Relaxed structures from a DFT study of interstitial H near the interface of pseudomorphic Si on Si0.75Ge0.25(001)

They can include metastable forms and reference structures, such as a clean host or a free molecule. Learned potentials proposed many of the starting structures, and made any amorphous part.

A periodic cell (Ge30HSi210, charge +1), relaxed in r2SCAN:
241
Lattice="12.287 0 0 0 12.287 0 0 0 32.6992" pbc="T T T"
Si 7.991 0.604 0.673
Si 11.676 1.872 0.675
Si 3.068 3.063 0.697
Si 6.744 4.33 0.675
Ge 10.444 5.53 0.698
Si 1.849 6.749 0.697
Si 5.521 8.001 0.693
Ge 9.209 9.227 0.693
Ge 0.642 10.404 0.672
Si 4.312 11.672 0.7
Si 2.432 4.897 2.038
Si 6.164 6.167 2.032
Ge 0.027 0.026 2.054
Si 3.695 1.227 2.054
Ge 7.382 2.468 2.054
Si 11.08 3.671 2.075
Si 9.852 7.389 2.085
Si 1.246 8.562 2.086
Si 4.904 9.83 2.066
Si 8.554 11.082 2.065
Si 1.888 0.614 3.434
Si 5.524 1.816 3.419
Si 9.255 3.061 3.43
Si 0.612 4.318 3.428
Ge 4.289 5.551 3.407
Si 7.992 6.797 3.385
Si 11.692 7.973 3.443
Si 3.072 9.22 3.436
Si 6.734 10.448 3.431
Ge 10.421 11.666 3.447
Si 6.133 0.007 4.792
Si 9.846 1.255 4.824
Ge 1.232 2.458 4.823
Ge 4.915 3.653 4.828
Ge 8.65 4.953 4.773
Si 0.014 6.14 4.813
Si 3.647 7.387 4.804
Si 7.364 8.599 4.756
Si 11.079 9.801 4.79
Si 2.488 11.075 4.785
Si 7.998 0.595 6.124
Si 6.784 4.359 6.149
Si 11.655 1.843 6.221
Si 3.06 3.09 6.24
Si 10.491 5.529 6.202
Si 1.842 6.751 6.179
Ge 5.53 7.953 6.158
Ge 9.222 9.164 6.154
Ge 0.626 10.46 6.178
Si 4.302 11.707 6.158
Si 7.68 2.565 7.336
Si 3.606 1.207 7.547
Si 1.216 8.577 7.533
Si 12.262 0.018 7.585
Si 11.105 3.702 7.571
Si 2.455 4.931 7.571
Si 6.147 6.114 7.582
Si 9.817 7.321 7.566
Ge 4.914 9.862 7.551
Ge 8.616 11.066 7.573
H 6.405 2.294 8.251
Si 1.799 0.619 8.95
Si 4.299 5.497 8.924
Si 7.984 6.72 8.915
Ge 11.662 7.988 8.945
Ge 3.024 9.222 8.945
Si 6.76 10.436 8.933
Si 9.289 3.086 8.961
Si 0.637 4.315 8.95
Si 10.463 11.673 8.968
Si 5.214 1.76 9.16
Si 9.818 1.211 10.304
Si 1.242 2.475 10.302
Si 8.556 4.9 10.29
Si 0.017 6.134 10.322
Ge 3.687 7.333 10.345
Ge 7.378 8.582 10.315
Si 11.048 9.846 10.348
Si 2.385 11.075 10.314
Si 4.853 3.722 10.386
Ge 6.17 12.248 10.367
Si 8.023 0.641 11.727
Ge 11.681 1.814 11.684
Si 3.02 3.085 11.731
Si 6.749 4.289 11.691
Ge 10.409 5.558 11.667
Si 1.816 6.735 11.722
Si 5.542 7.943 11.72
Si 9.216 9.243 11.707
Si 0.6 10.433 11.702
Ge 4.225 11.663 11.724
Si 1.239 8.6 13.047
Si 3.632 1.249 13.084
Si 7.378 2.474 13.059
Ge 11.043 3.694 13.102
Si 2.441 4.923 13.093
Si 6.143 6.119 13.078
Si 9.779 7.404 13.062
Ge 4.913 9.782 13.12
Si 8.603 11.069 13.074
Si 0.001 12.244 13.085
Si 1.829 0.576 14.438
Ge 5.516 1.845 14.445
Si 0.63 4.299 14.449
Si 4.294 5.527 14.44
Si 7.971 6.763 14.438
Ge 11.651 8.015 14.423
Si 10.441 11.662 14.431
Si 9.169 3.1 14.456
Si 3.032 9.183 14.471
Si 6.786 10.453 14.462
Ge 9.8 1.23 15.814
Ge 1.229 2.439 15.824
Si 4.907 3.715 15.825
Si 8.581 4.934 15.812
Ge 0.002 6.131 15.839
Si 3.682 7.358 15.813
Si 7.372 8.601 15.804
Si 11.038 9.859 15.825
Si 2.444 11.04 15.807
Si 6.133 12.262 15.826
Si 7.945 0.6 17.195
Si 11.654 1.843 17.208
Si 3.094 3.08 17.192
Si 6.75 4.314 17.171
Si 10.408 5.517 17.191
Si 1.869 6.76 17.2
Si 5.526 7.991 17.157
Si 9.205 9.213 17.169
Si 0.602 10.45 17.169
Si 4.283 11.66 17.163
Si 3.688 1.222 18.523
Si 7.357 2.463 18.524
Si 11.04 3.687 18.543
Si 2.458 4.912 18.543
Si 6.136 6.153 18.523
Si 9.82 7.375 18.527
Si 1.226 8.608 18.525
Si 4.905 9.825 18.52
Si 8.586 11.049 18.532
Si 12.278 12.283 18.535
Si 1.839 0.616 19.875
Si 5.523 1.842 19.88
Si 9.199 3.067 19.884
Si 0.606 4.302 19.881
Si 4.301 5.533 19.884
Si 7.977 6.763 19.878
Si 11.668 7.986 19.873
Si 3.066 9.219 19.878
Si 6.745 10.438 19.879
Si 10.432 11.666 19.879
Si 9.82 1.224 21.229
Si 1.222 2.458 21.227
Si 4.91 3.687 21.23
Si 8.591 4.917 21.228
Si 12.282 6.146 21.229
Si 3.68 7.376 21.23
Si 7.362 8.601 21.233
Si 11.052 9.826 21.228
Si 2.455 11.062 21.228
Si 6.139 12.286 21.228
Si 7.981 0.61 22.581
Si 11.666 1.842 22.576
Si 3.065 3.075 22.577
Si 6.753 4.3 22.581
Si 10.437 5.529 22.575
Si 1.837 6.761 22.578
Si 5.522 7.987 22.582
Si 9.209 9.214 22.579
Si 0.609 10.445 22.575
Si 4.296 11.676 22.579
Si 12.282 0.001 23.927
Si 3.681 1.232 23.927
Si 7.369 2.456 23.928
Si 11.053 3.687 23.926
Si 2.452 4.917 23.927
Si 6.138 6.143 23.93
Si 9.825 7.371 23.928
Si 1.224 8.604 23.928
Si 4.911 9.832 23.928
Si 8.598 11.057 23.931
Si 1.838 0.618 25.276
Si 5.525 1.843 25.276
Si 9.212 3.07 25.277
Si 0.61 4.303 25.276
Si 4.296 5.529 25.277
Si 7.984 6.756 25.278
Si 11.668 7.988 25.277
Si 3.068 9.219 25.276
Si 6.754 10.443 25.279
Si 10.441 11.674 25.28
Si 6.14 0.001 26.627
Si 9.828 1.231 26.631
Si 1.227 2.462 26.628
Si 4.912 3.686 26.626
Si 8.596 4.912 26.628
Si 12.283 6.145 26.629
Si 3.683 7.375 26.623
Si 7.372 8.6 26.627
Si 11.057 9.831 26.629
Si 2.455 11.063 26.625
Si 7.981 0.615 27.977
Si 11.673 1.849 27.98
Si 3.072 3.075 27.977
Si 6.753 4.298 27.978
Si 10.439 5.527 27.977
Si 1.842 6.762 27.975
Si 5.528 7.984 27.971
Si 9.213 9.218 27.978
Si 0.615 10.447 27.975
Si 4.297 11.675 27.978
Si 0.006 0.004 29.324
Si 3.687 1.234 29.329
Si 7.367 2.455 29.331
Si 11.058 3.689 29.335
Si 2.46 4.92 29.324
Si 6.135 6.142 29.325
Si 9.824 7.37 29.323
Si 1.232 8.606 29.325
Si 4.918 9.827 29.318
Si 8.6 11.062 29.329
Si 1.847 0.616 30.679
Si 5.526 1.845 30.688
Si 9.21 3.069 30.68
Si 0.623 4.307 30.677
Si 4.296 5.532 30.685
Si 7.976 6.76 30.67
Si 11.672 7.984 30.664
Si 3.083 9.211 30.673
Si 6.753 10.446 30.674
Si 10.449 11.684 30.67
Si 9.836 1.231 32.035
Si 1.235 2.462 32.028
Si 4.904 3.689 32.039
Si 8.576 4.914 32.014
Si 0.023 6.157 32.021
Si 3.685 7.374 32.043
Si 7.344 8.596 32.018
Si 11.059 9.831 31.994
Si 2.5 11.063 32.013
Si 6.145 12.285 32.034

A periodic cell (Ge30HSi210, charge +1), relaxed in r2SCAN:
241
Lattice="12.287 0 0 0 12.287 0 0 0 32.6992" pbc="T T T"
Si 7.987 0.592 0.685
Si 11.671 1.861 0.683
Si 3.065 3.048 0.708
Si 6.741 4.314 0.686
Ge 10.436 5.518 0.703
Si 1.85 6.731 0.704
Si 5.519 7.984 0.706
Ge 9.207 9.212 0.706
Ge 0.636 10.392 0.682
Si 4.309 11.66 0.712
Si 6.164 6.147 2.048
Ge 0.019 0.012 2.064
Si 3.693 1.212 2.069
Ge 7.379 2.454 2.068
Si 11.066 3.657 2.081
Si 2.433 4.88 2.054
Si 9.848 7.369 2.1
Si 1.243 8.541 2.09
Si 4.904 9.814 2.076
Si 8.552 11.065 2.077
Si 1.876 0.605 3.441
Si 5.52 1.803 3.436
Si 9.248 3.052 3.446
Si 0.597 4.309 3.425
Ge 4.292 5.525 3.429
Si 7.991 6.769 3.404
Si 3.066 9.199 3.438
Si 6.731 10.434 3.445
Si 11.693 7.956 3.453
Ge 10.409 11.666 3.463
Si 9.824 1.244 4.847
Ge 1.212 2.454 4.819
Ge 8.625 4.923 4.807
Si 0.015 6.122 4.83
Si 3.65 7.367 4.816
Si 7.365 8.576 4.764
Si 11.077 9.789 4.789
Si 2.479 11.051 4.782
Si 6.144 12.277 4.808
Ge 4.928 3.628 4.868
Si 4.293 11.678 6.142
Si 7.983 0.613 6.165
Si 11.643 1.837 6.221
Si 3.039 3.042 6.235
Si 6.81 4.27 6.216
Si 10.484 5.507 6.206
Si 1.85 6.724 6.194
Ge 5.535 7.92 6.171
Ge 9.227 9.144 6.155
Ge 0.62 10.449 6.18
Si 3.615 1.159 7.536
Si 7.477 2.437 7.543
Si 1.221 8.563 7.536
Ge 4.924 9.843 7.546
Si 12.272 0.015 7.587
Si 11.078 3.681 7.585
Si 2.472 4.893 7.592
Si 6.146 6.066 7.595
Si 9.822 7.305 7.568
Ge 8.628 11.053 7.554
H 5.04 3.397 7.788
Si 5.41 2.183 8.694
Si 1.812 0.625 8.942
Si 0.623 4.314 8.945
Si 7.977 6.73 8.911
Ge 11.66 7.991 8.947
Ge 3.021 9.245 8.942
Si 6.758 10.483 8.917
Si 9.245 3.071 8.953
Si 4.299 5.503 8.97
Si 10.459 11.687 8.964
Ge 6.169 0.048 10.304
Si 9.841 1.233 10.311
Si 1.265 2.484 10.297
Si 8.567 4.906 10.295
Si 0.026 6.138 10.322
Ge 3.68 7.358 10.339
Ge 7.38 8.603 10.319
Si 11.054 9.859 10.341
Si 2.379 11.089 10.314
Si 4.893 3.728 10.417
Si 8.018 0.676 11.697
Ge 11.706 1.826 11.682
Si 3.049 3.094 11.723
Si 6.764 4.323 11.709
Ge 10.415 5.573 11.663
Si 1.819 6.751 11.72
Si 5.535 7.975 11.708
Si 9.219 9.265 11.7
Si 0.599 10.445 11.706
Ge 4.236 11.738 11.666
Si 1.241 8.611 13.047
Si 3.632 1.266 13.09
Si 7.395 2.496 13.064
Ge 11.058 3.705 13.099
Si 2.458 4.934 13.083
Si 6.152 6.15 13.085
Si 9.788 7.419 13.06
Ge 4.937 9.829 13.089
Si 8.599 11.087 13.062
Si 0.01 12.259 13.088
Si 1.833 0.591 14.443
Ge 5.523 1.869 14.439
Si 0.642 4.322 14.441
Si 4.298 5.554 14.435
Si 7.976 6.794 14.439
Ge 11.653 8.038 14.424
Si 3.04 9.225 14.447
Si 10.439 11.69 14.421
Si 9.182 3.12 14.456
Si 6.789 10.486 14.457
Si 6.138 0.002 15.828
Ge 9.809 1.25 15.818
Ge 1.236 2.461 15.823
Si 4.915 3.738 15.822
Si 8.588 4.955 15.809
Ge 0.01 6.149 15.837
Si 3.696 7.392 15.798
Si 7.378 8.627 15.806
Si 11.038 9.881 15.821
Si 2.449 11.059 15.81
Si 7.95 0.622 17.197
Si 11.662 1.864 17.209
Si 3.101 3.102 17.188
Si 6.756 4.335 17.169
Si 10.414 5.539 17.189
Si 1.877 6.792 17.19
Si 5.531 8.015 17.155
Si 9.209 9.239 17.17
Si 0.603 10.471 17.168
Si 4.288 11.681 17.164
Si 12.285 0.015 18.537
Si 3.693 1.243 18.523
Si 7.362 2.483 18.526
Si 11.045 3.705 18.543
Si 2.467 4.937 18.535
Si 6.141 6.173 18.521
Si 9.824 7.394 18.527
Si 1.228 8.628 18.525
Si 4.91 9.845 18.522
Si 8.591 11.07 18.536
Si 1.845 0.633 19.876
Si 5.527 1.859 19.881
Si 9.204 3.085 19.886
Si 0.613 4.323 19.877
Si 4.306 5.551 19.883
Si 7.981 6.78 19.878
Si 11.672 8.002 19.874
Si 3.069 9.236 19.878
Si 6.749 10.454 19.882
Si 10.438 11.684 19.881
Si 6.143 0.013 21.231
Si 9.824 1.239 21.232
Si 1.227 2.475 21.226
Si 4.913 3.702 21.232
Si 8.594 4.931 21.23
Si 12.285 6.16 21.23
Si 3.682 7.391 21.231
Si 7.366 8.614 21.235
Si 11.055 9.841 21.23
Si 2.458 11.077 21.231
Si 7.985 0.62 22.583
Si 11.671 1.855 22.577
Si 3.069 3.086 22.579
Si 6.756 4.311 22.583
Si 10.441 5.54 22.578
Si 1.841 6.771 22.581
Si 5.525 7.997 22.584
Si 9.213 9.224 22.582
Si 0.613 10.456 22.578
Si 4.3 11.686 22.582
Si 12.284 0.01 23.93
Si 3.683 1.24 23.931
Si 7.37 2.464 23.931
Si 11.055 3.695 23.93
Si 2.453 4.925 23.931
Si 6.139 6.151 23.933
Si 9.827 7.379 23.932
Si 1.225 8.612 23.932
Si 4.913 9.84 23.933
Si 8.6 11.065 23.935
Si 1.841 0.622 25.281
Si 5.527 1.847 25.281
Si 9.214 3.073 25.282
Si 0.612 4.307 25.282
Si 4.297 5.533 25.282
Si 7.986 6.759 25.282
Si 11.67 7.991 25.283
Si 3.07 9.223 25.281
Si 6.756 10.447 25.284
Si 10.443 11.678 25.284
Si 6.139 0.002 26.633
Si 9.827 1.231 26.637
Si 1.226 2.463 26.633
Si 4.912 3.687 26.631
Si 8.596 4.913 26.633
Si 12.283 6.147 26.635
Si 3.682 7.376 26.629
Si 7.372 8.601 26.632
Si 11.057 9.833 26.634
Si 2.455 11.064 26.631
Si 7.981 0.611 27.984
Si 11.673 1.845 27.986
Si 3.072 3.071 27.983
Si 6.753 4.295 27.984
Si 10.439 5.523 27.983
Si 1.843 6.759 27.981
Si 5.528 7.981 27.977
Si 9.214 9.214 27.985
Si 0.615 10.444 27.982
Si 4.298 11.672 27.985
Si 3.685 1.228 29.337
Si 7.364 2.45 29.338
Si 11.056 3.683 29.342
Si 2.458 4.915 29.331
Si 6.133 6.137 29.331
Si 9.823 7.364 29.331
Si 1.231 8.6 29.333
Si 4.917 9.821 29.327
Si 8.598 11.056 29.337
Si 0.004 12.286 29.332
Si 1.845 0.607 30.688
Si 5.524 1.836 30.697
Si 9.207 3.06 30.687
Si 0.621 4.296 30.684
Si 4.295 5.523 30.692
Si 7.974 6.752 30.677
Si 11.671 7.974 30.673
Si 3.082 9.202 30.683
Si 6.751 10.437 30.685
Si 10.447 11.674 30.678
Si 9.831 1.219 32.044
Si 1.232 2.451 32.038
Si 4.901 3.679 32.05
Si 8.57 4.904 32.021
Si 0.021 6.142 32.03
Si 7.342 8.583 32.03
Si 11.056 9.818 32.003
Si 2.498 11.052 32.024
Si 6.142 12.274 32.045
Si 3.685 7.362 32.051

A periodic cell (Ge30HSi210, charge +1), relaxed in r2SCAN:
241
Lattice="12.287 0 0 0 12.287 0 0 0 32.6992" pbc="T T T"
Si 7.982 0.597 0.671
Si 11.663 1.869 0.683
Si 3.059 3.058 0.702
Si 6.734 4.323 0.675
Ge 10.432 5.524 0.703
Si 1.841 6.742 0.7
Si 5.51 7.981 0.684
Ge 9.202 9.208 0.695
Ge 0.633 10.395 0.674
Si 4.301 11.668 0.704
Si 2.422 4.891 2.045
Si 6.154 6.156 2.035
Si 4.881 9.806 2.047
Ge 0.024 0.021 2.054
Si 3.685 1.224 2.062
Ge 7.371 2.46 2.052
Si 11.066 3.668 2.086
Si 9.835 7.373 2.101
Si 1.237 8.555 2.089
Si 8.546 11.069 2.054
Si 1.876 0.614 3.445
Si 5.519 1.817 3.425
Si 9.232 3.062 3.436
Si 0.601 4.314 3.435
Ge 4.281 5.546 3.412
Si 7.977 6.764 3.405
Si 11.684 7.961 3.446
Si 3.06 9.216 3.441
Si 6.722 10.402 3.393
Ge 10.415 11.646 3.442
Si 6.093 12.236 4.739
Si 9.866 1.26 4.81
Ge 1.215 2.459 4.834
Ge 4.894 3.652 4.844
Ge 8.619 4.924 4.819
Si 0.003 6.133 4.823
Si 3.636 7.384 4.809
Si 7.355 8.58 4.755
Si 11.081 9.79 4.794
Si 2.484 11.075 4.793
Si 8.062 0.335 5.952
Ge 9.231 9.115 6.147
Si 11.649 1.838 6.243
Si 3.043 3.088 6.249
Si 6.736 4.369 6.197
Si 10.48 5.512 6.212
Si 1.831 6.749 6.188
Ge 5.513 7.978 6.162
Ge 0.624 10.459 6.185
Si 4.292 11.723 6.172
H 7.505 1.466 6.929
Si 1.213 8.579 7.54
Si 0.003 0.023 7.597
Si 3.678 1.251 7.569
Si 11.063 3.689 7.587
Si 2.441 4.932 7.582
Si 6.114 6.153 7.595
Si 9.815 7.297 7.582
Ge 4.909 9.882 7.559
Ge 8.64 10.995 7.591
Si 7.264 2.772 7.809
Si 1.845 0.642 8.942
Si 4.281 5.514 8.944
Si 7.969 6.729 8.929
Si 6.751 10.459 8.948
Si 5.451 1.897 9.004
Si 9.252 3.101 9.003
Si 0.613 4.313 8.954
Ge 11.657 7.995 8.952
Ge 3.019 9.236 8.953
Si 10.477 11.69 8.972
Ge 6.172 0.034 10.328
Si 9.81 1.218 10.321
Si 1.253 2.482 10.301
Si 8.556 4.93 10.33
Si 0.017 6.141 10.329
Ge 7.373 8.599 10.325
Si 2.393 11.096 10.316
Si 4.87 3.723 10.369
Ge 3.679 7.351 10.356
Si 11.048 9.858 10.354
Si 8.014 0.643 11.733
Ge 11.69 1.82 11.681
Si 3.038 3.098 11.718
Si 6.737 4.311 11.704
Ge 10.418 5.581 11.689
Si 1.813 6.746 11.73
Si 5.538 7.958 11.729
Si 9.215 9.257 11.714
Si 0.605 10.448 11.703
Ge 4.25 11.693 11.698
Si 3.635 1.26 13.076
Si 7.377 2.487 13.059
Ge 11.046 3.699 13.104
Si 2.448 4.927 13.089
Si 6.139 6.136 13.091
Si 9.779 7.424 13.076
Si 1.238 8.614 13.051
Ge 4.915 9.811 13.109
Si 8.6 11.08 13.083
Si 0 12.254 13.089
Si 1.834 0.586 14.434
Ge 5.515 1.855 14.445
Si 0.635 4.307 14.447
Si 4.29 5.539 14.446
Si 7.97 6.776 14.447
Ge 11.653 8.032 14.432
Si 10.441 11.672 14.435
Si 9.168 3.109 14.456
Si 3.037 9.2 14.466
Si 6.783 10.462 14.467
Ge 9.799 1.24 15.816
Ge 1.231 2.447 15.823
Si 4.906 3.724 15.827
Si 8.581 4.943 15.813
Ge 0.003 6.139 15.838
Si 3.68 7.373 15.813
Si 7.37 8.612 15.812
Si 11.037 9.872 15.832
Si 2.444 11.051 15.807
Si 6.131 12.273 15.828
Si 7.943 0.608 17.198
Si 11.655 1.851 17.208
Si 3.094 3.088 17.194
Si 6.749 4.321 17.172
Si 10.409 5.525 17.191
Si 1.868 6.771 17.201
Si 5.523 7.999 17.16
Si 9.204 9.223 17.174
Si 0.603 10.461 17.172
Si 4.282 11.669 17.165
Si 12.277 0.005 18.538
Si 3.686 1.23 18.526
Si 7.355 2.47 18.527
Si 11.04 3.694 18.543
Si 2.457 4.92 18.543
Si 6.134 6.16 18.524
Si 9.818 7.381 18.529
Si 1.223 8.616 18.527
Si 4.902 9.833 18.522
Si 8.584 11.057 18.536
Si 1.838 0.623 19.878
Si 5.521 1.848 19.882
Si 9.198 3.073 19.885
Si 0.605 4.309 19.882
Si 4.299 5.538 19.886
Si 7.975 6.768 19.88
Si 11.666 7.992 19.875
Si 3.063 9.225 19.88
Si 6.742 10.444 19.882
Si 10.431 11.673 19.881
Si 6.136 0.003 21.231
Si 9.817 1.229 21.232
Si 1.22 2.463 21.229
Si 4.907 3.691 21.233
Si 8.588 4.921 21.229
Si 12.279 6.151 21.23
Si 3.677 7.38 21.232
Si 7.359 8.605 21.234
Si 11.048 9.831 21.23
Si 2.451 11.067 21.23
Si 7.978 0.613 22.582
Si 11.663 1.845 22.578
Si 3.062 3.078 22.579
Si 6.75 4.303 22.582
Si 10.434 5.532 22.577
Si 1.834 6.763 22.58
Si 5.519 7.99 22.584
Si 9.206 9.217 22.581
Si 0.605 10.448 22.577
Si 4.293 11.678 22.581
Si 12.277 0.003 23.929
Si 3.676 1.234 23.929
Si 7.364 2.457 23.93
Si 11.049 3.689 23.928
Si 2.447 4.919 23.929
Si 6.134 6.145 23.931
Si 9.82 7.373 23.93
Si 1.219 8.606 23.93
Si 4.906 9.834 23.931
Si 8.593 11.059 23.933
Si 1.833 0.617 25.278
Si 5.52 1.843 25.278
Si 9.207 3.07 25.279
Si 0.605 4.303 25.278
Si 4.291 5.529 25.279
Si 7.979 6.756 25.28
Si 11.663 7.988 25.279
Si 3.063 9.219 25.278
Si 6.749 10.443 25.281
Si 10.436 11.674 25.282
Si 6.133 0 26.63
Si 9.821 1.23 26.634
Si 1.219 2.46 26.629
Si 4.906 3.685 26.627
Si 8.591 4.911 26.63
Si 12.277 6.144 26.63
Si 3.677 7.373 26.625
Si 7.366 8.599 26.629
Si 11.05 9.83 26.631
Si 2.449 11.062 26.628
Si 7.975 0.613 27.98
Si 11.666 1.845 27.982
Si 3.065 3.071 27.977
Si 6.747 4.295 27.979
Si 10.434 5.524 27.979
Si 1.836 6.759 27.976
Si 5.522 7.981 27.972
Si 9.207 9.215 27.98
Si 0.609 10.444 27.977
Si 4.29 11.673 27.98
Si 12.284 0 29.327
Si 3.677 1.23 29.332
Si 7.359 2.452 29.333
Si 11.05 3.686 29.337
Si 2.45 4.914 29.324
Si 6.128 6.137 29.325
Si 9.817 7.366 29.325
Si 1.225 8.602 29.327
Si 4.91 9.823 29.32
Si 8.592 11.059 29.331
Si 1.837 0.613 30.683
Si 5.517 1.84 30.689
Si 9.202 3.065 30.681
Si 0.614 4.302 30.681
Si 4.287 5.523 30.682
Si 7.969 6.754 30.67
Si 11.666 7.977 30.666
Si 3.076 9.206 30.676
Si 6.746 10.441 30.676
Si 10.441 11.677 30.674
Si 9.827 1.226 32.037
Si 1.224 2.458 32.035
Si 4.893 3.682 32.041
Si 8.568 4.908 32.016
Si 0.013 6.151 32.026
Si 3.673 7.362 32.038
Si 7.335 8.588 32.017
Si 11.05 9.821 31.997
Si 2.491 11.059 32.015
Si 6.134 12.279 32.035
